Relaxed surfaces of SrHf3N4 (R-3m)

Miller indices refer to the conventional cell with roughly a = 3.2 Å, c = 33.6 Å. A slab's termination, or an adsorbate's site, needn't be the most stable one. Unless it was free, the lattice is the bulk crystal's, which may come from another functional.

A (01-18) slab with Sr2 beyond the crystal's formula (Hf30N40Sr12), relaxed in r2SCAN:
82
Lattice="6.5191 0 0 0 13.451 0 0 0 29.4364" pbc="T T F"
Sr 0 3.441 7.418
Sr 1.626 11.969 9.638
Sr 4.893 11.969 9.638
N 0 9.775 9.844
N 3.26 9.764 9.835
N 0 3.555 10.099
N 0 6.712 10.09
N 3.26 6.678 10.073
Hf 1.624 8.408 10.069
Hf 4.895 8.408 10.069
N 3.26 0.511 10.235
N 3.26 3.564 10.222
Hf 1.643 5.143 10.186
Hf 4.876 5.143 10.186
N 0 0.491 10.26
Hf 1.637 1.947 10.271
Hf 4.882 1.947 10.271
N 1.632 8.288 12.139
N 4.887 8.288 12.139
N 1.63 5.194 12.338
N 4.889 5.194 12.338
Sr 0 10.36 12.331
Sr 3.26 10.358 12.331
Hf 0 0.286 12.435
Hf 3.26 0.276 12.416
N 1.633 1.97 12.427
N 4.886 1.97 12.427
Hf 0 3.59 12.404
Hf 0 6.786 12.365
Hf 3.26 6.795 12.37
Hf 3.26 3.592 12.471
N 1.635 12.331 12.514
N 4.884 12.331 12.514
N 0 6.701 14.545
N 3.26 6.696 14.542
Hf 1.63 5.218 14.642
Hf 4.889 5.218 14.642
N 0 0.39 14.678
N 3.26 0.391 14.678
Hf 1.63 1.986 14.718
Hf 4.889 1.986 14.718
Sr 1.63 8.712 14.718
Sr 4.889 8.712 14.718
N 0 3.582 14.758
N 3.26 3.583 14.759
Hf 1.63 12.206 14.794
Hf 4.889 12.206 14.794
N 0 10.727 14.895
N 3.26 10.722 14.891
N 1.624 5.093 16.922
N 4.895 5.093 16.922
Hf 0 0.381 16.966
Hf 3.26 0.382 17.033
N 1.627 2.003 17.01
N 4.892 2.003 17.01
Hf 0 3.697 17.02
Hf 3.26 3.687 17.002
Sr 0 7.066 17.105
Sr 3.26 7.063 17.106
Hf 0 10.629 17.067
Hf 3.26 10.637 17.071
N 1.63 12.23 17.098
N 4.889 12.23 17.098
N 1.627 9.135 17.297
N 4.892 9.135 17.297
N 0 0.408 19.215
Hf 1.623 2.025 19.166
Hf 4.896 2.025 19.166
N 0 3.461 19.201
N 3.26 3.481 19.177
N 3.26 0.418 19.337
N 3.26 10.712 19.347
Hf 1.616 12.28 19.25
Hf 4.903 12.28 19.25
Hf 1.635 9.016 19.368
Hf 4.884 9.016 19.368
N 0 10.746 19.364
N 3.26 7.649 19.592
N 0 7.66 19.601
Sr 1.634 5.454 19.798
Sr 4.886 5.454 19.798
Sr 3.26 0.531 22.019

A (01-18) slab with HfN2Sr beyond the crystal's formula (Hf28N38Sr10), relaxed in r2SCAN:
76
Lattice="3.2595 0 0 0 26.902 0 0 0 25.2277" pbc="T T F"
Sr 1.63 6.202 7.128
Sr 1.63 19.078 7.55
N 0 16.956 7.732
N 0 13.915 7.921
Hf 1.63 15.583 7.946
N 0 7.838 8.024
N 0 10.831 7.973
Hf 1.63 12.362 8.114
Hf 1.63 9.307 8.177
N 0 21.017 8.181
N 0 23.978 8.195
N 0 26.874 8.207
Hf 1.63 22.476 8.298
Hf 1.63 25.656 8.252
Sr 0 3.979 9.866
N 1.63 15.469 10.022
Hf 0 0.634 10.173
N 1.63 1.95 10.19
Hf 0 7.444 10.238
Hf 0 13.979 10.236
Sr 0 17.497 10.233
N 1.63 6.059 10.31
N 1.63 9.166 10.274
Hf 0 10.82 10.313
N 1.63 12.405 10.255
Hf 0 20.835 10.4
N 1.63 22.483 10.405
N 1.63 25.684 10.377
N 1.63 19.425 10.481
Hf 0 24.062 10.499
N 0 13.873 12.426
N 0 0.32 12.541
N 0 7.526 12.473
Hf 1.63 9.155 12.549
Hf 1.63 12.409 12.499
Sr 1.63 2.393 12.614
Hf 1.63 5.848 12.572
N 0 10.774 12.575
Sr 1.63 15.844 12.614
N 0 4.466 12.687
Hf 1.63 19.278 12.729
N 0 20.913 12.653
Hf 1.63 22.532 12.679
Hf 1.63 25.84 12.655
N 0 17.815 12.801
N 0 24.162 12.755
Hf 0 7.626 14.729
N 1.63 12.263 14.747
N 1.63 9.205 14.823
Hf 0 10.852 14.828
N 1.63 6.003 14.851
Hf 0 20.867 14.915
N 1.63 25.628 14.918
N 1.63 2.835 15.038
Sr 0 14.19 14.994
Hf 0 17.709 14.992
N 1.63 19.282 14.972
N 1.63 22.522 14.954
Hf 0 24.244 14.99
Hf 0 4.151 15.055
N 1.63 16.219 15.206
Sr 0 0.806 15.362
Hf 1.63 9.212 16.93
N 0 4.813 17.021
Hf 1.63 6.032 16.975
N 0 7.71 17.033
N 0 10.671 17.046
Hf 1.63 19.326 17.114
Hf 1.63 22.38 17.051
N 0 23.85 17.204
Hf 1.63 16.105 17.282
N 0 17.773 17.307
N 0 20.856 17.255
N 0 14.731 17.496
Sr 1.63 12.61 17.678
Sr 1.63 25.486 18.1

A (01-18) slab with Hf3N2Sr beyond the crystal's formula (Hf30N38Sr10), relaxed in r2SCAN:
78
Lattice="3.2595 0 0 0 26.902 0 0 0 25.2277" pbc="T T F"
Sr 1.63 5.967 7.441
Sr 1.63 19.11 7.578
N 0 16.951 7.738
N 0 13.893 7.931
Hf 1.63 15.585 7.95
N 0 0.287 8.018
Hf 1.63 1.721 8.029
N 0 7.785 8.004
N 0 10.815 7.968
Hf 1.63 12.338 8.108
N 0 24.071 8.132
Hf 1.63 9.255 8.155
N 0 21.084 8.187
Hf 1.63 22.544 8.29
Hf 1.63 25.616 8.278
N 1.63 1.907 10.048
N 1.63 15.456 10.024
Sr 0 4.043 10.094
Hf 0 7.476 10.226
N 1.63 12.388 10.229
Sr 0 17.496 10.243
N 1.63 6.069 10.262
N 1.63 9.158 10.266
Hf 0 10.785 10.309
Hf 0 13.977 10.251
Hf 0 0.392 10.384
Hf 0 20.837 10.382
N 1.63 22.514 10.413
N 1.63 25.724 10.422
N 1.63 19.444 10.45
Hf 0 24.142 10.475
N 0 13.86 12.419
N 0 7.555 12.466
Hf 1.63 9.159 12.524
Hf 1.63 12.376 12.496
N 0 0.363 12.588
Sr 1.63 2.393 12.614
N 0 4.423 12.64
Hf 1.63 5.899 12.563
N 0 10.752 12.604
Sr 1.63 15.844 12.614
N 0 20.935 12.624
Hf 1.63 19.311 12.731
Hf 1.63 22.528 12.704
Hf 1.63 25.788 12.664
N 0 17.828 12.809
N 0 24.133 12.762
Hf 0 4.393 14.843
N 1.63 5.964 14.806
Hf 0 7.545 14.753
N 1.63 9.173 14.814
Hf 0 10.851 14.845
N 1.63 12.244 14.778
Hf 0 20.903 14.919
Sr 0 14.192 14.984
Hf 0 17.711 14.977
N 1.63 19.299 14.999
N 1.63 22.53 14.962
Hf 0 24.211 15.002
N 1.63 25.618 14.966
Sr 0 0.743 15.134
N 1.63 2.879 15.18
N 1.63 16.232 15.204
Hf 1.63 6.072 16.949
Hf 1.63 9.144 16.938
N 0 10.604 17.041
N 0 7.617 17.096
Hf 1.63 19.349 17.12
Hf 1.63 22.433 17.073
Hf 1.63 3.065 17.198
N 0 4.499 17.21
N 0 23.902 17.224
Hf 1.63 16.102 17.278
N 0 17.794 17.296
N 0 20.873 17.26
N 0 14.736 17.489
Sr 1.63 12.577 17.65
Sr 1.63 25.721 17.787
